Relaxed crystal structures

Rh6Sn3B2Bi2 (P-62m), relaxed in r2SCAN:
{"group": "P-62m", "cell": {"a": 6.699, "c": 5.644}, "sites": [["Rh", "6i", 0.247, 0, 0.2509], ["Sn", "3f", 0.5987, 0, 0], ["B", "1a", 0, 0, 0], ["B", "1b", 0, 0, 0.5], ["Bi", "2d", "1/3", "2/3", 0.5]]}

Rh6Sn3B2Bi2 (P-62m), relaxed in r2SCAN:
{"group": "P-62m", "cell": {"a": 5.707, "c": 8.048}, "sites": [["Rh", "6i", 0.492, 0, 0.1748], ["B", "2c", "1/3", "2/3", 0], ["Sn", "3g", 0.3681, 0, 0.5], ["Bi", "2e", 0, 0, 0.1827]]}
